Relaxed structures from a DFT study of S at the Σ9 (221)[1-10] symmetric tilt grain boundary in fcc Ag

They can include metastable forms and reference structures, such as a clean host or a free molecule. Learned potentials proposed many of the starting structures, and made any amorphous part.

A periodic cell (119 Ag and 1 S atoms), relaxed in r2SCAN with the first 18 atoms held:
120
Lattice="8.7081 0 0 0 8.7081 0 0 0 27.9773" pbc="T T T"
Ag 1.451 1.013 0.616
Ag 4.354 1.013 0.616
Ag 7.257 1.013 0.616
Ag 0 3.361 1.223
Ag 2.903 3.361 1.223
Ag 5.805 3.361 1.223
Ag 1.451 5.84 1.803
Ag 4.354 5.84 1.803
Ag 7.257 5.84 1.803
Ag 0 1.486 26.174
Ag 2.903 1.486 26.174
Ag 5.805 1.486 26.174
Ag 1.451 7.715 26.754
Ag 4.354 7.715 26.754
Ag 7.257 7.715 26.754
Ag 0 5.367 27.361
Ag 2.903 5.367 27.361
Ag 5.805 5.367 27.361
Ag 0 8.204 2.542
Ag 2.901 8.199 2.533
Ag 5.806 8.199 2.533
Ag 1.454 1.921 3.291
Ag 4.354 1.923 3.288
Ag 7.256 1.923 3.292
Ag 2.899 4.381 3.905
Ag 5.804 4.379 3.906
Ag 8.707 4.377 3.906
Ag 1.446 6.784 4.582
Ag 4.349 6.783 4.583
Ag 7.254 6.783 4.583
Ag 2.899 0.471 5.314
Ag 5.801 0.473 5.315
Ag 8.704 0.479 5.322
Ag 1.446 2.921 5.969
Ag 4.348 2.919 5.96
Ag 7.25 2.922 5.968
Ag 2.89 5.348 6.639
Ag 5.8 5.347 6.637
Ag 8.7 5.347 6.641
Ag 1.44 7.741 7.359
Ag 4.343 7.729 7.359
Ag 7.247 7.743 7.36
Ag 2.894 1.462 8.015
Ag 5.793 1.463 8.015
Ag 8.697 1.465 8.029
Ag 1.439 3.91 8.688
Ag 4.343 3.908 8.664
Ag 7.247 3.909 8.688
Ag 2.881 6.3 9.419
Ag 5.801 6.297 9.419
Ag 8.695 6.308 9.421
Ag 1.444 0.023 10.091
Ag 7.241 0.02 10.092
Ag 4.343 8.705 10.069
Ag 2.898 2.464 10.691
Ag 5.783 2.463 10.691
Ag 8.695 2.461 10.693
Ag 1.431 4.89 11.482
Ag 4.34 4.907 11.458
Ag 7.247 4.889 11.479
Ag 2.881 7.265 12.181
Ag 5.801 7.268 12.178
Ag 8.696 7.292 12.169
Ag 4.336 1.012 12.749
Ag 1.44 1.041 12.801
Ag 7.232 1.037 12.796
S 8.675 3.291 13.411
Ag 2.93 3.373 13.375
Ag 5.753 3.373 13.376
Ag 1.44 7.685 14.596
Ag 4.345 7.712 14.596
Ag 7.25 7.684 14.596
Ag 8.701 5.303 15.128
Ag 2.911 5.36 15.231
Ag 5.78 5.362 15.234
Ag 1.462 2.848 15.792
Ag 7.226 2.847 15.794
Ag 4.342 2.859 15.802
Ag 2.887 0.494 16.525
Ag 5.801 0.493 16.525
Ag 8.698 0.493 16.531
Ag 1.431 6.757 17.256
Ag 4.347 6.795 17.288
Ag 7.263 6.756 17.257
Ag 2.892 4.32 17.891
Ag 5.801 4.321 17.891
Ag 8.702 4.322 17.868
Ag 1.44 1.925 18.559
Ag 4.345 1.915 18.576
Ag 7.251 1.924 18.561
Ag 2.888 8.226 19.294
Ag 5.805 8.226 19.296
Ag 8.701 8.223 19.293
Ag 1.443 5.789 19.948
Ag 7.253 5.79 19.949
Ag 4.35 5.782 19.95
Ag 2.893 3.364 20.624
Ag 5.8 3.364 20.627
Ag 8.7 3.367 20.618
Ag 1.443 0.974 21.329
Ag 4.349 0.967 21.333
Ag 7.251 0.972 21.331
Ag 2.901 7.254 22.006
Ag 5.801 7.255 22.008
Ag 8.704 7.256 22.012
Ag 1.446 4.814 22.662
Ag 4.349 4.813 22.664
Ag 7.253 4.815 22.662
Ag 2.9 2.415 23.392
Ag 5.801 2.413 23.394
Ag 8.704 2.417 23.394
Ag 1.449 0.013 24.067
Ag 4.351 0.013 24.072
Ag 7.253 0.013 24.067
Ag 2.9 6.268 24.686
Ag 5.803 6.267 24.686
Ag 8.704 6.268 24.688
Ag 1.451 3.842 25.441
Ag 4.352 3.84 25.444
Ag 7.255 3.842 25.441

A periodic cell (119 Ag and 1 S atoms), relaxed in r2SCAN with the first 18 atoms held:
120
Lattice="8.7081 0 0 0 8.7081 0 0 0 27.9773" pbc="T T T"
Ag 1.451 1.013 0.616
Ag 4.354 1.013 0.616
Ag 7.257 1.013 0.616
Ag 0 3.361 1.223
Ag 2.903 3.361 1.223
Ag 5.805 3.361 1.223
Ag 1.451 5.84 1.803
Ag 4.354 5.84 1.803
Ag 7.257 5.84 1.803
Ag 0 1.486 26.174
Ag 2.903 1.486 26.174
Ag 5.805 1.486 26.174
Ag 1.451 7.715 26.754
Ag 4.354 7.715 26.754
Ag 7.257 7.715 26.754
Ag 0 5.367 27.361
Ag 2.903 5.367 27.361
Ag 5.805 5.367 27.361
Ag -0.001 8.195 2.535
Ag 2.903 8.193 2.531
Ag 5.804 8.195 2.531
Ag 1.449 1.909 3.288
Ag 4.351 1.913 3.288
Ag 7.255 1.912 3.29
Ag 2.895 4.364 3.902
Ag 5.798 4.364 3.904
Ag 8.704 4.363 3.904
Ag 1.446 6.767 4.586
Ag 4.348 6.761 4.578
Ag 7.25 6.762 4.581
Ag 2.893 0.45 5.31
Ag 5.796 0.451 5.305
Ag 8.7 0.452 5.313
Ag 1.439 2.892 5.96
Ag 4.341 2.89 5.961
Ag 7.244 2.889 5.961
Ag 2.886 5.315 6.637
Ag 5.791 5.308 6.641
Ag 8.696 5.316 6.638
Ag 4.341 7.696 7.343
Ag 7.238 7.7 7.343
Ag 1.435 7.707 7.369
Ag 2.883 1.415 8.017
Ag 5.789 1.419 8.009
Ag 8.694 1.414 8.02
Ag 1.432 3.863 8.675
Ag 4.331 3.861 8.669
Ag 7.243 3.857 8.672
Ag 5.788 6.235 9.413
Ag 2.885 6.259 9.417
Ag 8.69 6.258 9.419
Ag 1.434 8.646 10.106
Ag 4.348 8.642 10.06
Ag 7.229 8.643 10.062
Ag 2.899 2.423 10.672
Ag 5.785 2.416 10.686
Ag 8.672 2.419 10.673
Ag 1.433 4.833 11.464
Ag 4.333 4.812 11.474
Ag 7.242 4.813 11.476
Ag 2.922 7.133 12.215
Ag 8.654 7.135 12.216
Ag 5.789 7.186 12.2
S 1.423 0.996 12.623
Ag 4.352 0.972 12.711
Ag 7.213 0.972 12.715
Ag 2.876 3.274 13.403
Ag 5.786 3.304 13.4
Ag 8.696 3.273 13.402
Ag 1.435 7.906 14.536
Ag 4.353 7.77 14.627
Ag 7.223 7.765 14.628
Ag 0.008 5.439 15.084
Ag 2.866 5.44 15.087
Ag 5.789 5.396 15.179
Ag 4.33 2.973 15.826
Ag 7.245 2.976 15.828
Ag 1.434 2.996 15.854
Ag 2.892 0.601 16.538
Ag 5.789 0.604 16.531
Ag 8.684 0.6 16.541
Ag 1.436 6.873 17.19
Ag 4.338 6.85 17.26
Ag 7.243 6.848 17.262
Ag 2.889 4.437 17.879
Ag 5.79 4.417 17.9
Ag 8.691 4.436 17.88
Ag 1.438 2.01 18.582
Ag 4.34 2.006 18.584
Ag 7.243 2.009 18.584
Ag 2.888 8.298 19.285
Ag 5.793 8.298 19.289
Ag 8.698 8.296 19.287
Ag 1.439 5.872 19.921
Ag 4.343 5.864 19.952
Ag 7.245 5.863 19.953
Ag 2.892 3.435 20.622
Ag 5.796 3.431 20.632
Ag 8.698 3.436 20.623
Ag 1.442 1.028 21.332
Ag 4.344 1.025 21.334
Ag 7.249 1.025 21.332
Ag 2.892 7.303 22.006
Ag 5.798 7.306 22.01
Ag 8.7 7.301 22.006
Ag 1.444 4.864 22.652
Ag 4.348 4.859 22.665
Ag 7.25 4.859 22.666
Ag 2.896 2.453 23.39
Ag 5.8 2.45 23.394
Ag 8.703 2.453 23.391
Ag 1.444 0.042 24.069
Ag 4.348 0.042 24.071
Ag 7.252 0.042 24.07
Ag 2.896 6.29 24.686
Ag 5.801 6.291 24.686
Ag 8.703 6.29 24.686
Ag 1.45 3.855 25.435
Ag 4.352 3.852 25.444
Ag 7.256 3.854 25.441

A periodic cell (120 Ag and 1 S atoms), relaxed in r2SCAN with the first 18 atoms held:
121
Lattice="8.7081 0 0 0 8.7081 0 0 0 27.9773" pbc="T T T"
Ag 1.451 1.013 0.616
Ag 4.354 1.013 0.616
Ag 7.257 1.013 0.616
Ag 0 3.361 1.223
Ag 2.903 3.361 1.223
Ag 5.805 3.361 1.223
Ag 1.451 5.84 1.803
Ag 4.354 5.84 1.803
Ag 7.257 5.84 1.803
Ag 0 1.486 26.174
Ag 2.903 1.486 26.174
Ag 5.805 1.486 26.174
Ag 1.451 7.715 26.754
Ag 4.354 7.715 26.754
Ag 7.257 7.715 26.754
Ag 0 5.367 27.361
Ag 2.903 5.367 27.361
Ag 5.805 5.367 27.361
Ag 2.904 8.197 2.511
Ag 5.802 8.201 2.514
Ag 8.704 8.195 2.51
Ag 1.45 1.912 3.267
Ag 4.349 1.922 3.271
Ag 7.254 1.922 3.273
Ag 2.902 4.371 3.877
Ag 5.801 4.375 3.893
Ag 8.702 4.372 3.879
Ag 1.448 6.778 4.542
Ag 4.354 6.783 4.554
Ag 7.245 6.782 4.555
Ag 2.9 0.466 5.267
Ag 5.798 0.484 5.282
Ag 8.697 0.465 5.267
Ag 1.443 2.901 5.906
Ag 4.347 2.909 5.942
Ag 7.247 2.913 5.944
Ag 2.9 5.338 6.579
Ag 5.795 5.334 6.619
Ag 8.692 5.341 6.579
Ag 1.44 7.734 7.28
Ag 4.353 7.742 7.3
Ag 7.233 7.741 7.299
Ag 2.896 1.438 7.964
Ag 8.689 1.438 7.964
Ag 5.792 1.458 8.008
Ag 1.437 3.849 8.546
Ag 4.332 3.888 8.646
Ag 7.25 3.89 8.646
Ag 2.905 6.316 9.311
Ag 8.676 6.316 9.311
Ag 5.791 6.301 9.367
Ag 1.435 8.703 10.005
Ag 4.354 8.704 10.043
Ag 7.227 8.701 10.045
Ag 2.911 2.403 10.658
Ag 5.79 2.448 10.693
Ag 8.667 2.402 10.658
Ag 1.435 4.749 11.105
Ag 4.354 4.878 11.387
Ag 7.227 4.879 11.386
Ag 2.944 7.337 12.082
Ag 8.636 7.332 12.083
Ag 5.79 7.246 12.195
Ag 1.432 1.048 12.727
Ag 4.339 1.019 12.772
Ag 7.234 1.022 12.774
Ag 2.949 3.342 13.382
Ag 8.628 3.344 13.381
Ag 5.789 3.386 13.368
S 1.436 5.598 13.415
Ag 4.346 7.725 14.629
Ag 7.243 7.727 14.629
Ag 1.443 7.867 14.705
Ag 5.794 5.367 15.253
Ag 2.99 5.319 15.426
Ag 8.6 5.323 15.426
Ag 1.437 2.823 15.839
Ag 4.356 2.842 15.825
Ag 7.23 2.838 15.82
Ag 2.909 0.513 16.61
Ag 5.795 0.503 16.582
Ag 8.68 0.51 16.611
Ag 4.353 6.81 17.346
Ag 7.239 6.811 17.346
Ag 1.443 6.801 17.356
Ag 5.794 4.337 17.927
Ag 2.889 4.312 17.985
Ag 8.701 4.311 17.985
Ag 1.44 1.923 18.64
Ag 4.351 1.932 18.622
Ag 7.24 1.931 18.623
Ag 2.896 8.244 19.365
Ag 5.798 8.239 19.358
Ag 8.697 8.245 19.365
Ag 1.442 5.8 20.014
Ag 4.347 5.796 20
Ag 7.246 5.796 20.003
Ag 2.895 3.372 20.683
Ag 5.797 3.377 20.66
Ag 8.696 3.371 20.687
Ag 1.444 0.979 21.392
Ag 4.353 0.984 21.38
Ag 7.245 0.984 21.382
Ag 2.899 7.257 22.047
Ag 5.798 7.26 22.047
Ag 8.698 7.259 22.049
Ag 1.444 4.818 22.706
Ag 4.351 4.821 22.7
Ag 7.248 4.818 22.7
Ag 2.899 2.423 23.428
Ag 5.801 2.427 23.424
Ag 8.702 2.421 23.429
Ag 1.446 0.013 24.093
Ag 4.351 0.017 24.091
Ag 7.253 0.017 24.091
Ag 2.899 6.27 24.706
Ag 5.801 6.271 24.706
Ag 8.701 6.269 24.706
Ag 1.449 3.84 25.467
Ag 4.353 3.841 25.467
Ag 7.256 3.839 25.468

A periodic cell (119 Ag and 1 S atoms), relaxed in r2SCAN with the first 18 atoms held:
120
Lattice="8.7081 0 0 0 8.7081 0 0 0 27.9773" pbc="T T T"
Ag 1.451 1.013 0.616
Ag 4.354 1.013 0.616
Ag 7.257 1.013 0.616
Ag 0 3.361 1.223
Ag 2.903 3.361 1.223
Ag 5.805 3.361 1.223
Ag 1.451 5.84 1.803
Ag 4.354 5.84 1.803
Ag 7.257 5.84 1.803
Ag 0 1.486 26.174
Ag 2.903 1.486 26.174
Ag 5.805 1.486 26.174
Ag 1.451 7.715 26.754
Ag 4.354 7.715 26.754
Ag 7.257 7.715 26.754
Ag 0 5.367 27.361
Ag 2.903 5.367 27.361
Ag 5.805 5.367 27.361
Ag 2.899 8.201 2.531
Ag 5.8 8.201 2.532
Ag 8.706 8.201 2.533
Ag 1.448 1.921 3.289
Ag 4.351 1.918 3.287
Ag 7.251 1.919 3.289
Ag 2.895 4.375 3.904
Ag 5.796 4.376 3.9
Ag 8.699 4.378 3.905
Ag 1.44 6.784 4.577
Ag 4.341 6.783 4.576
Ag 7.246 6.781 4.574
Ag 2.889 0.473 5.31
Ag 5.792 0.465 5.314
Ag 8.695 0.474 5.311
Ag 1.434 2.917 5.962
Ag 4.343 2.911 5.956
Ag 7.235 2.915 5.957
Ag 2.883 5.343 6.634
Ag 5.788 5.347 6.623
Ag 8.692 5.342 6.635
Ag 1.43 7.744 7.349
Ag 4.328 7.737 7.351
Ag 7.24 7.735 7.352
Ag 5.782 1.446 8.016
Ag 2.881 1.466 8.015
Ag 8.684 1.465 8.017
Ag 1.429 3.894 8.674
Ag 4.337 3.892 8.659
Ag 7.231 3.893 8.662
Ag 2.883 6.305 9.388
Ag 5.781 6.296 9.402
Ag 8.68 6.306 9.386
Ag 1.428 0.02 10.076
Ag 4.328 8.695 10.089
Ag 7.235 8.697 10.088
Ag 2.887 2.435 10.689
Ag 5.782 2.447 10.693
Ag 8.675 2.438 10.691
Ag 4.353 4.878 11.435
Ag 7.21 4.879 11.438
S 1.419 5.09 11.492
Ag 2.894 7.237 12.221
Ag 8.67 7.244 12.215
Ag 5.782 7.253 12.195
Ag 1.424 1.018 12.773
Ag 4.304 1.014 12.768
Ag 7.247 1.017 12.769
Ag 2.871 3.397 13.348
Ag 5.777 3.349 13.361
Ag 8.685 3.392 13.352
Ag 1.435 7.739 14.635
Ag 4.338 7.726 14.618
Ag 7.243 7.729 14.619
Ag 2.891 5.375 15.24
Ag 5.791 5.37 15.194
Ag 8.693 5.375 15.243
Ag 1.431 2.889 15.772
Ag 4.325 2.89 15.768
Ag 7.243 2.888 15.77
Ag 2.888 0.539 16.545
Ag 5.789 0.545 16.525
Ag 8.69 0.537 16.548
Ag 1.44 6.811 17.295
Ag 4.35 6.811 17.286
Ag 7.238 6.814 17.285
Ag 8.694 4.349 17.902
Ag 2.889 4.352 17.9
Ag 5.791 4.351 17.878
Ag 1.438 1.954 18.576
Ag 4.343 1.957 18.57
Ag 7.241 1.956 18.572
Ag 2.895 8.258 19.309
Ag 5.797 8.263 19.307
Ag 8.697 8.258 19.311
Ag 1.441 5.813 19.962
Ag 4.346 5.812 19.954
Ag 7.246 5.813 19.953
Ag 2.893 3.388 20.632
Ag 5.796 3.39 20.627
Ag 8.697 3.386 20.634
Ag 1.443 0.992 21.343
Ag 4.347 0.996 21.341
Ag 7.25 0.996 21.343
Ag 2.897 7.271 22.014
Ag 5.798 7.272 22.012
Ag 8.7 7.272 22.016
Ag 1.443 4.829 22.67
Ag 4.346 4.83 22.668
Ag 7.249 4.83 22.668
Ag 2.897 2.429 23.399
Ag 5.801 2.43 23.398
Ag 8.702 2.429 23.4
Ag 1.447 0.024 24.073
Ag 4.351 0.023 24.072
Ag 7.252 0.025 24.071
Ag 2.897 6.276 24.689
Ag 5.801 6.277 24.687
Ag 8.703 6.276 24.69
Ag 1.45 3.845 25.448
Ag 4.352 3.845 25.447
Ag 7.255 3.844 25.447

A periodic cell (119 Ag and 1 S atoms), relaxed in r2SCAN with the first 18 atoms held:
120
Lattice="8.7081 0 0 0 8.7081 0 0 0 27.9773" pbc="T T T"
Ag 1.451 1.013 0.616
Ag 4.354 1.013 0.616
Ag 7.257 1.013 0.616
Ag 0 3.361 1.223
Ag 2.903 3.361 1.223
Ag 5.805 3.361 1.223
Ag 1.451 5.84 1.803
Ag 4.354 5.84 1.803
Ag 7.257 5.84 1.803
Ag 0 1.486 26.174
Ag 2.903 1.486 26.174
Ag 5.805 1.486 26.174
Ag 1.451 7.715 26.754
Ag 4.354 7.715 26.754
Ag 7.257 7.715 26.754
Ag 0 5.367 27.361
Ag 2.903 5.367 27.361
Ag 5.805 5.367 27.361
Ag 2.899 8.204 2.53
Ag 5.804 8.202 2.531
Ag 8.707 8.202 2.534
Ag 1.445 1.927 3.288
Ag 4.348 1.925 3.287
Ag 7.253 1.927 3.291
Ag 2.895 4.38 3.902
Ag 5.8 4.381 3.904
Ag 8.702 4.381 3.905
Ag 1.445 6.79 4.58
Ag 4.347 6.791 4.574
Ag 7.249 6.79 4.579
Ag 2.889 0.484 5.308
Ag 5.795 0.483 5.307
Ag 8.697 0.484 5.309
Ag 1.438 2.925 5.969
Ag 4.339 2.922 5.96
Ag 7.242 2.927 5.972
Ag 2.89 5.351 6.63
Ag 5.786 5.354 6.631
Ag 8.692 5.351 6.628
Ag 1.434 7.754 7.346
Ag 4.337 7.752 7.338
Ag 7.239 7.753 7.344
Ag 2.883 1.474 8.02
Ag 5.784 1.472 8.02
Ag 8.688 1.478 8.024
Ag 1.43 3.924 8.684
Ag 4.334 3.903 8.67
Ag 7.239 3.924 8.687
Ag 2.887 6.313 9.394
Ag 5.783 6.312 9.396
Ag 8.689 6.319 9.376
Ag 1.427 0.017 10.067
Ag 4.333 0.022 10.078
Ag 7.237 0.017 10.062
Ag 2.872 2.47 10.704
Ag 5.791 2.472 10.702
Ag 8.687 2.47 10.708
Ag 4.335 4.887 11.449
Ag 1.428 4.908 11.463
Ag 7.243 4.906 11.461
Ag 2.912 7.265 12.157
Ag 5.764 7.264 12.158
S 8.677 7.167 12.368
Ag 1.451 1.016 12.763
Ag 4.331 1.016 12.783
Ag 7.211 1.017 12.759
Ag 8.689 3.326 13.389
Ag 2.882 3.363 13.373
Ag 5.789 3.364 13.371
Ag 1.45 7.672 14.591
Ag 4.341 7.679 14.593
Ag 7.237 7.677 14.594
Ag 2.893 5.337 15.24
Ag 5.79 5.337 15.24
Ag 8.696 5.316 15.265
Ag 1.44 2.854 15.794
Ag 4.339 2.854 15.79
Ag 7.237 2.852 15.795
Ag 2.882 0.491 16.502
Ag 5.803 0.49 16.503
Ag 8.697 0.498 16.516
Ag 1.44 6.789 17.279
Ag 4.343 6.787 17.284
Ag 7.249 6.789 17.28
Ag 2.893 4.325 17.904
Ag 5.79 4.323 17.905
Ag 8.696 4.322 17.916
Ag 1.443 1.919 18.57
Ag 4.347 1.908 18.555
Ag 7.246 1.92 18.57
Ag 2.896 8.234 19.302
Ag 5.796 8.235 19.303
Ag 8.699 8.233 19.306
Ag 1.443 5.797 19.956
Ag 4.345 5.793 19.956
Ag 7.245 5.796 19.957
Ag 2.899 3.365 20.626
Ag 5.795 3.365 20.628
Ag 8.7 3.367 20.636
Ag 1.445 0.973 21.34
Ag 4.348 0.976 21.341
Ag 7.25 0.974 21.342
Ag 2.897 7.258 22.011
Ag 5.798 7.257 22.012
Ag 8.701 7.255 22.016
Ag 1.446 4.816 22.665
Ag 4.349 4.818 22.666
Ag 7.249 4.816 22.665
Ag 2.899 2.419 23.398
Ag 5.802 2.418 23.398
Ag 8.704 2.419 23.398
Ag 1.447 0.013 24.073
Ag 4.35 0.014 24.072
Ag 7.253 0.014 24.072
Ag 2.899 6.271 24.687
Ag 5.801 6.269 24.688
Ag 8.702 6.268 24.689
Ag 1.45 3.842 25.445
Ag 4.353 3.843 25.441
Ag 7.256 3.843 25.443

A periodic cell (119 Ag and 1 S atoms), relaxed in r2SCAN with the first 18 atoms held:
120
Lattice="8.7081 0 0 0 8.7081 0 0 0 27.9773" pbc="T T T"
Ag 1.451 1.013 0.616
Ag 4.354 1.013 0.616
Ag 7.257 1.013 0.616
Ag 0 3.361 1.223
Ag 2.903 3.361 1.223
Ag 5.805 3.361 1.223
Ag 1.451 5.84 1.803
Ag 4.354 5.84 1.803
Ag 7.257 5.84 1.803
Ag 0 1.486 26.174
Ag 2.903 1.486 26.174
Ag 5.805 1.486 26.174
Ag 1.451 7.715 26.754
Ag 4.354 7.715 26.754
Ag 7.257 7.715 26.754
Ag 0 5.367 27.361
Ag 2.903 5.367 27.361
Ag 5.805 5.367 27.361
Ag 2.9 8.198 2.528
Ag 5.802 8.199 2.531
Ag 8.704 8.2 2.529
Ag 1.445 1.921 3.284
Ag 4.348 1.921 3.286
Ag 7.248 1.919 3.284
Ag 2.892 4.371 3.902
Ag 5.794 4.365 3.911
Ag 8.696 4.373 3.902
Ag 1.439 6.775 4.575
Ag 4.345 6.774 4.573
Ag 7.242 6.776 4.573
Ag 2.891 0.467 5.303
Ag 5.792 0.469 5.303
Ag 8.692 0.467 5.303
Ag 1.431 2.913 5.96
Ag 4.332 2.906 5.967
Ag 7.24 2.902 5.968
Ag 2.888 5.341 6.636
Ag 5.785 5.325 6.631
Ag 8.684 5.339 6.636
Ag 1.431 7.706 7.307
Ag 4.348 7.719 7.34
Ag 7.224 7.72 7.341
Ag 5.78 1.438 8.033
Ag 2.903 1.469 7.999
Ag 8.662 1.47 7.999
Ag 1.428 3.915 8.672
Ag 4.328 3.896 8.681
Ag 7.237 3.897 8.679
Ag 2.887 6.283 9.438
Ag 5.785 6.282 9.414
Ag 8.68 6.283 9.439
S 1.415 0.012 9.812
Ag 4.342 8.673 10.101
Ag 7.226 8.674 10.104
Ag 2.893 2.438 10.7
Ag 5.779 2.424 10.703
Ag 8.666 2.443 10.699
Ag 1.429 4.824 11.477
Ag 4.33 4.84 11.467
Ag 7.234 4.841 11.467
Ag 5.785 7.204 12.205
Ag 2.896 7.155 12.26
Ag 8.675 7.154 12.261
Ag 1.423 0.943 12.672
Ag 4.323 0.981 12.765
Ag 7.227 0.981 12.768
Ag 2.865 3.289 13.394
Ag 5.782 3.331 13.388
Ag 8.695 3.288 13.395
Ag 4.347 7.731 14.63
Ag 7.241 7.729 14.632
Ag 1.439 7.754 14.62
Ag 2.891 5.371 15.176
Ag 5.796 5.371 15.2
Ag 8.702 5.369 15.178
Ag 1.436 2.909 15.826
Ag 4.341 2.903 15.811
Ag 7.239 2.905 15.812
Ag 2.893 0.543 16.544
Ag 5.794 0.544 16.538
Ag 8.696 0.543 16.548
Ag 1.444 6.813 17.271
Ag 4.346 6.809 17.278
Ag 7.251 6.808 17.279
Ag 2.896 4.37 17.894
Ag 5.797 4.367 17.902
Ag 8.696 4.369 17.897
Ag 1.443 1.961 18.585
Ag 4.347 1.957 18.583
Ag 7.248 1.959 18.583
Ag 2.896 8.261 19.305
Ag 5.799 8.261 19.303
Ag 8.702 8.259 19.306
Ag 1.443 5.818 19.954
Ag 4.347 5.822 19.959
Ag 7.25 5.822 19.959
Ag 2.897 3.395 20.632
Ag 5.8 3.394 20.636
Ag 8.701 3.395 20.633
Ag 1.445 0.997 21.345
Ag 4.348 0.995 21.345
Ag 7.251 0.995 21.345
Ag 2.895 7.276 22.014
Ag 5.799 7.276 22.014
Ag 8.702 7.275 22.014
Ag 1.445 4.833 22.668
Ag 4.349 4.834 22.67
Ag 7.251 4.835 22.667
Ag 2.9 2.434 23.4
Ag 5.801 2.431 23.4
Ag 8.704 2.434 23.399
Ag 1.447 0.026 24.074
Ag 4.349 0.025 24.075
Ag 7.253 0.024 24.075
Ag 2.898 6.277 24.69
Ag 5.801 6.279 24.69
Ag 8.703 6.277 24.688
Ag 1.451 3.848 25.443
Ag 4.354 3.846 25.449
Ag 7.254 3.847 25.445

A periodic cell (119 Ag and 1 S atoms), relaxed in r2SCAN with the first 18 atoms held:
120
Lattice="8.7081 0 0 0 8.7081 0 0 0 27.9773" pbc="T T T"
Ag 1.451 1.013 0.616
Ag 4.354 1.013 0.616
Ag 7.257 1.013 0.616
Ag 0 3.361 1.223
Ag 2.903 3.361 1.223
Ag 5.805 3.361 1.223
Ag 1.451 5.84 1.803
Ag 4.354 5.84 1.803
Ag 7.257 5.84 1.803
Ag 0 1.486 26.174
Ag 2.903 1.486 26.174
Ag 5.805 1.486 26.174
Ag 1.451 7.715 26.754
Ag 4.354 7.715 26.754
Ag 7.257 7.715 26.754
Ag 0 5.367 27.361
Ag 2.903 5.367 27.361
Ag 5.805 5.367 27.361
Ag 2.899 8.196 2.531
Ag 5.804 8.197 2.533
Ag 8.706 8.201 2.539
Ag 1.446 1.923 3.289
Ag 4.349 1.923 3.284
Ag 7.251 1.924 3.288
Ag 2.889 4.377 3.903
Ag 5.797 4.376 3.902
Ag 8.699 4.377 3.904
Ag 1.437 6.779 4.583
Ag 4.341 6.774 4.581
Ag 7.246 6.781 4.585
Ag 2.892 0.469 5.3
Ag 5.788 0.473 5.302
Ag 8.693 0.475 5.312
Ag 1.431 2.916 5.97
Ag 4.337 2.917 5.953
Ag 7.24 2.914 5.968
Ag 2.877 5.34 6.638
Ag 5.787 5.338 6.64
Ag 8.686 5.344 6.646
Ag 1.429 7.748 7.349
Ag 4.331 7.727 7.341
Ag 7.234 7.747 7.352
Ag 2.889 1.453 8.006
Ag 5.775 1.453 8.008
Ag 8.685 1.454 8.015
Ag 1.429 3.902 8.677
Ag 4.329 3.898 8.675
Ag 7.228 3.9 8.676
Ag 2.873 6.3 9.406
Ag 5.784 6.302 9.405
Ag 8.682 6.318 9.409
Ag 1.442 8.696 10.087
Ag 4.331 8.703 10.075
Ag 7.22 8.7 10.09
S 8.681 2.42 10.714
Ag 2.89 2.45 10.699
Ag 5.764 2.451 10.702
Ag 1.442 4.897 11.462
Ag 4.326 4.879 11.454
Ag 7.21 4.899 11.461
Ag 2.878 7.237 12.191
Ag 5.778 7.239 12.189
Ag 8.683 7.22 12.211
Ag 1.433 0.998 12.793
Ag 4.319 1.006 12.761
Ag 7.207 0.996 12.8
Ag 8.676 3.351 13.345
Ag 2.881 3.359 13.381
Ag 5.761 3.361 13.381
Ag 1.428 7.712 14.614
Ag 4.335 7.71 14.607
Ag 7.239 7.706 14.616
Ag 8.692 5.349 15.189
Ag 2.885 5.363 15.215
Ag 5.788 5.361 15.22
Ag 1.423 2.867 15.767
Ag 4.329 2.877 15.806
Ag 7.235 2.87 15.768
Ag 2.883 0.518 16.529
Ag 5.782 0.517 16.532
Ag 8.686 0.52 16.528
Ag 1.431 6.79 17.274
Ag 4.337 6.796 17.28
Ag 7.242 6.791 17.277
Ag 2.882 4.337 17.89
Ag 5.79 4.338 17.894
Ag 8.689 4.337 17.881
Ag 1.434 1.939 18.563
Ag 4.336 1.935 18.578
Ag 7.239 1.939 18.565
Ag 2.886 8.243 19.301
Ag 5.792 8.242 19.302
Ag 8.692 8.245 19.3
Ag 1.435 5.803 19.952
Ag 4.341 5.802 19.951
Ag 7.245 5.803 19.954
Ag 2.889 3.377 20.626
Ag 5.794 3.377 20.628
Ag 8.694 3.376 20.623
Ag 1.438 0.983 21.337
Ag 4.342 0.98 21.341
Ag 7.243 0.982 21.338
Ag 2.892 7.264 22.012
Ag 5.793 7.263 22.011
Ag 8.696 7.266 22.011
Ag 1.441 4.822 22.663
Ag 4.345 4.822 22.663
Ag 7.249 4.822 22.663
Ag 2.895 2.424 23.394
Ag 5.797 2.423 23.395
Ag 8.7 2.424 23.395
Ag 1.444 0.017 24.072
Ag 4.347 0.018 24.072
Ag 7.249 0.018 24.071
Ag 2.896 6.271 24.688
Ag 5.799 6.271 24.686
Ag 8.702 6.272 24.686
Ag 1.449 3.845 25.442
Ag 4.351 3.843 25.445
Ag 7.254 3.845 25.441
